Relaxed point defects in Ti4N5 (I4/m)

Each is one defect in a periodic cell, named by the atoms that it adds and removes. Nearby atoms may have rearranged, and its site needn't be the most stable one. Unless it was free, the lattice is the bulk crystal's, which may come from another functional.

Nb in place of one Ti atom (N40NbTi31), relaxed in r2SCAN:
72
Lattice="-6.6548 6.6548 0 -6.6548 -6.6548 0 6.6548 0 8.2663" pbc="T T T"
Nb -5.971 -4.787 0.001
N -7.936 -4.04 0.001
N -5.418 -2.598 0.001
Ti -7.339 -1.891 0.001
N -9.265 -1.234 0.001
N -2.606 -1.238 0.001
Ti -11.307 -0.732 0.001
Ti -4.736 -0.688 0.001
N -6.647 -0.002 0.001
Ti -8.59 0.706 0.001
Ti -2.014 0.704 0.001
N -10.653 1.23 0.001
N -4.04 1.239 0.001
Ti -5.961 1.93 0.001
N -7.888 2.61 0.001
N -5.406 4.046 0.001
Ti -7.336 4.733 0.001
N -6.648 6.649 0.001
Ti -3.99 -5.246 2.093
N -5.933 -4.566 2.086
N -3.326 -3.324 2.071
Ti -5.242 -2.629 2.078
N -7.376 -2.091 2.068
N -0.717 -2.084 2.065
Ti -9.287 -1.396 2.084
Ti -2.637 -1.407 2.068
N -4.562 -0.718 2.071
N -8.729 0.726 2.075
N -2.092 0.726 2.066
Ti -4.026 1.389 2.081
N -5.934 2.092 2.066
Ti -8.034 2.639 2.068
Ti -1.429 2.651 2.077
N -3.327 3.332 2.08
Ti -5.244 4.015 2.071
N -4.553 5.933 2.069
N -4.042 -5.416 4.136
N -1.237 -4.047 4.133
N -5.416 -2.603 4.134
Ti -7.336 -1.918 4.14
Ti -0.682 -1.918 4.129
N -2.597 -1.234 4.132
Ti -4.733 -0.684 4.14
Ti 1.922 -0.684 4.129
N -6.649 0.002 4.14
N 0.006 0.002 4.129
Ti -8.573 0.691 4.138
Ti -1.918 0.691 4.13
N -4.042 1.239 4.133
Ti -5.964 1.935 4.137
Ti 0.691 1.935 4.132
N -1.237 2.608 4.136
N -5.416 4.052 4.135
N -2.597 5.421 4.137
N -2.092 -5.928 6.203
Ti -1.43 -4.004 6.192
N -3.327 -3.322 6.188
Ti -5.244 -2.64 6.198
Ti 1.413 -2.629 6.191
N -0.722 -2.091 6.201
Ti -2.633 -1.396 6.184
N -4.553 -0.722 6.2
N 2.093 -0.718 6.198
N -2.074 0.726 6.194
Ti -3.99 1.409 6.176
Ti 2.628 1.389 6.188
N -5.933 2.088 6.183
N 0.721 2.092 6.202
Ti -1.379 2.639 6.201
N -3.325 3.331 6.197
N -0.717 4.571 6.204
Ti -2.637 5.248 6.201
